Relaxed structures from a DFT study of gaseous Hf(OH); name: hydroxohafnium

They can include metastable forms and fragments. An ion may have rearranged or come apart. Learned potentials proposed many of the starting structures.

The neutral form of Hf(OH) (1 H, 1 Hf and 1 O atoms, doublet), relaxed in ωB97X-D3(BJ):
3
pbc="F F F"
Hf 0.309 -1.038 1.142
O -0.062 0.206 -0.223
H -0.247 0.831 -0.919

The cation of Hf(OH) (1 H, 1 Hf and 1 O atoms, charge +1, singlet), relaxed in ωB97X-D3(BJ):
3
pbc="F F F"
Hf 0.276 -1.009 1.113
O -0.052 0.187 -0.204
H -0.224 0.822 -0.908

The anion of Hf(OH) (1 H, 1 Hf and 1 O atoms, charge -1, triplet), relaxed in ωB97X-D3(BJ):
3
pbc="F F F"
Hf 0.54 -0.972 1.017
O -0.474 0.214 -0.167
H -0.066 0.758 -0.85
